Relaxed structures: P-6m2 MoP(10-11) on P6/mmm LaGa2(10-11)

7 cells of MoP(10-11) on 4 of LaGa2(10-11), with [10-1-2] along [1-210]; the film is strained by +2.6% and +1.1% in the plane and −0.7% along its normal. The learned potential PET-MAD placed the film on the substrate, for up to three pairs of terminations. DFT then relaxed up to 6 Å on each side of the interface, with the rest of the substrate held and the rest of the film rigid, and the same atoms of each slab alone.

The interface (40 Ga, 20 La, 42 Mo and 42 P atoms), relaxed in r2SCAN+rVV10:
144
Lattice="8.5663 0 0 -4.2831 11.5969 0 0 0 38.4" pbc="T T F"
Ga 2.135 4.109 6.879
Ga 6.418 4.109 6.879
Ga -0.006 9.908 6.879
Ga 4.277 9.908 6.879
La -0.004 1.901 7.121
La 4.279 1.901 7.121
La -2.146 7.7 7.121
La 2.137 7.7 7.121
Ga -0.006 5.195 7.531
Ga 4.277 5.195 7.531
Ga -2.148 10.993 7.531
Ga 2.135 10.993 7.531
Ga 2.136 1.163 9.385
Ga 6.419 1.163 9.385
Ga -0.005 6.962 9.385
Ga 4.278 6.962 9.385
La 2.146 4.467 10.034
La 6.429 4.467 10.034
La 0.004 10.266 10.034
La 4.288 10.266 10.034
Ga -0.005 1.968 10.371
Ga 4.278 1.968 10.371
Ga -2.147 7.766 10.371
Ga 2.136 7.766 10.371
Ga 0 3.556 12.289
Ga 4.283 3.556 12.289
Ga -2.142 9.355 12.289
Ga 2.142 9.355 12.289
La 2.142 1.053 12.764
La 6.425 1.053 12.764
La 0 6.851 12.764
La 4.283 6.851 12.764
Ga 2.142 4.347 13.239
Ga 6.425 4.347 13.239
Ga 0 10.146 13.239
Ga 4.283 10.146 13.239
Ga 0.013 0.145 15.099
Ga 4.343 0.144 15.112
Ga 2.136 5.94 15.095
Ga -2.179 5.962 15.101
La 0.046 3.382 15.624
La 4.331 3.414 15.658
La -2.161 9.2 15.665
La 2.068 9.214 15.654
Ga 2.183 0.954 15.996
Ga 6.486 0.986 16.144
Ga -0.038 6.668 16.061
Ga 4.25 6.753 16.095
Ga 2.15 2.479 18.008
Ga 4.221 8.408 17.995
Ga -0.064 8.234 18.052
La 4.261 0.093 18.335
La 2.044 5.924 18.365
La -4.018 11.532 18.399
La 6.269 5.745 18.513
Ga 6.497 2.241 18.561
Ga 0.05 3.545 18.67
Ga 2.081 9.456 18.768
Ga 4.182 3.505 18.854
Ga -2.145 9.031 19.065
Mo 7.35 0.528 20.928
Mo 3.074 2.147 20.9
Mo -1.123 3.802 20.931
Mo -1.071 7.232 20.908
Mo 3.218 8.721 20.917
P 0.643 2.12 21.032
Mo 3.206 5.446 21.011
P 5.041 7.093 21.042
Mo -1.17 10.457 21.012
P 4.894 0.515 21.144
P 4.995 3.802 21.15
P 0.724 5.487 21.075
P 0.776 8.834 21.072
P -3.633 10.453 21.16
Mo 1.305 0.507 22.927
Mo 5.594 2.165 22.929
Mo 1.349 3.817 22.891
Mo 5.683 5.49 22.922
Mo 1.387 7.135 22.906
Mo -2.921 8.752 22.914
Mo 1.341 10.435 22.921
P 7.416 0.512 23.296
P 3.146 2.162 23.294
P -1.098 3.814 23.307
P 3.207 5.478 23.323
P -1.069 7.136 23.285
P 3.19 8.788 23.308
P -1.136 10.439 23.342
Mo 3.768 0.512 25.013
Mo -0.522 2.154 25.01
Mo 3.771 3.816 25.009
Mo -0.5 5.483 25.012
Mo 3.776 7.131 25.021
Mo -0.514 8.781 25.02
Mo 3.763 10.454 25.013
P 1.311 3.82 25.336
P 5.609 5.476 25.344
P 1.321 7.132 25.342
P -2.973 8.788 25.346
P 1.306 0.505 25.351
P 5.592 2.166 25.355
P 1.304 10.441 25.352
Mo 6.181 0.506 27.08
Mo 1.898 2.163 27.08
Mo 6.181 3.82 27.08
Mo 1.898 5.476 27.08
Mo -2.385 7.133 27.08
Mo 1.898 8.79 27.08
Mo -2.385 10.447 27.08
P 3.722 0.507 27.44
P -0.561 2.163 27.44
P 3.722 3.82 27.44
P -0.561 5.477 27.44
P 3.722 7.134 27.44
P -0.561 8.79 27.44
P 3.722 10.447 27.44
Mo 0.044 0.507 29.152
Mo 4.327 2.163 29.152
Mo 0.044 3.82 29.152
Mo 4.327 5.477 29.152
Mo 0.044 7.133 29.152
Mo 4.327 8.79 29.152
Mo 0.044 10.447 29.152
P 6.179 0.507 29.518
P 1.896 2.164 29.518
P 6.179 3.821 29.518
P 1.896 5.478 29.518
P -2.387 7.134 29.518
P 1.896 8.791 29.518
P -2.387 10.448 29.518
Mo 2.533 0.507 31.126
Mo 6.816 2.164 31.126
Mo 2.533 3.821 31.126
Mo -1.751 5.478 31.126
Mo 2.533 7.134 31.126
Mo -1.751 8.791 31.126
Mo 2.533 10.448 31.126
P 0.044 0.509 31.625
P 4.327 2.165 31.625
P 0.044 3.822 31.625
P 4.327 5.479 31.625
P 0.044 7.135 31.625
P 4.327 8.792 31.625
P 0.044 10.449 31.625

The strained slab of P-6m2 MoP(10-11) alone (42 Mo and 42 P atoms), relaxed in r2SCAN+rVV10:
84
Lattice="8.5663 0 0 -4.2831 11.5969 0 0 0 24" pbc="T T F"
P 4.984 0.526 6.73
Mo 7.479 0.527 6.679
P 0.7 2.182 6.73
Mo 3.196 2.184 6.679
Mo -1.088 3.841 6.679
P 4.984 3.839 6.73
P 0.7 5.496 6.73
Mo 3.196 5.497 6.679
Mo -1.087 7.154 6.679
P 4.984 7.152 6.73
P 0.7 8.809 6.73
Mo 3.196 8.811 6.679
P -3.583 10.466 6.73
Mo -1.088 10.468 6.679
Mo 1.393 0.523 8.604
Mo 5.676 2.179 8.604
Mo 1.393 3.836 8.604
Mo 5.676 5.493 8.604
Mo 1.393 7.149 8.604
Mo -2.891 8.806 8.604
Mo 1.393 10.463 8.604
P 7.491 0.524 8.977
P 3.208 2.181 8.977
P -1.076 3.838 8.977
P 3.208 5.494 8.977
P -1.076 7.151 8.977
P 3.207 8.808 8.977
P -1.076 10.465 8.977
Mo 3.825 0.526 10.684
Mo -0.458 2.182 10.684
Mo 3.825 3.839 10.684
Mo -0.458 5.496 10.684
Mo 3.826 7.152 10.684
Mo -0.458 8.809 10.684
Mo 3.825 10.466 10.684
P 1.366 0.526 11.022
P 5.649 2.182 11.022
P 1.366 3.839 11.022
P 5.649 5.496 11.022
P 1.366 7.152 11.022
P -2.917 8.809 11.022
P 1.366 10.466 11.022
Mo 6.25 0.525 12.753
Mo 1.967 2.182 12.753
Mo 6.25 3.839 12.753
Mo 1.966 5.495 12.753
Mo -2.317 7.152 12.753
Mo 1.966 8.809 12.753
Mo -2.317 10.466 12.753
P 3.791 0.526 13.113
P -0.492 2.182 13.113
P 3.791 3.839 13.113
P -0.492 5.496 13.113
P 3.791 7.153 13.113
P -0.492 8.809 13.113
P 3.791 10.466 13.113
Mo 0.113 0.526 14.824
Mo 4.396 2.182 14.824
Mo 0.113 3.839 14.824
Mo 4.396 5.496 14.824
Mo 0.113 7.152 14.824
Mo 4.396 8.809 14.824
Mo 0.113 10.466 14.824
P 6.248 0.526 15.191
P 1.965 2.183 15.191
P 6.248 3.84 15.191
P 1.965 5.497 15.191
P -2.319 7.153 15.191
P 1.965 8.81 15.191
P -2.319 10.467 15.191
Mo 2.601 0.526 16.799
Mo 6.885 2.183 16.799
Mo 2.601 3.84 16.799
Mo -1.682 5.497 16.799
Mo 2.601 7.153 16.799
Mo -1.682 8.81 16.799
Mo 2.601 10.467 16.799
P 0.113 0.528 17.297
P 4.396 2.184 17.297
P 0.113 3.841 17.297
P 4.396 5.498 17.297
P 0.113 7.154 17.297
P 4.396 8.811 17.297
P 0.113 10.468 17.297
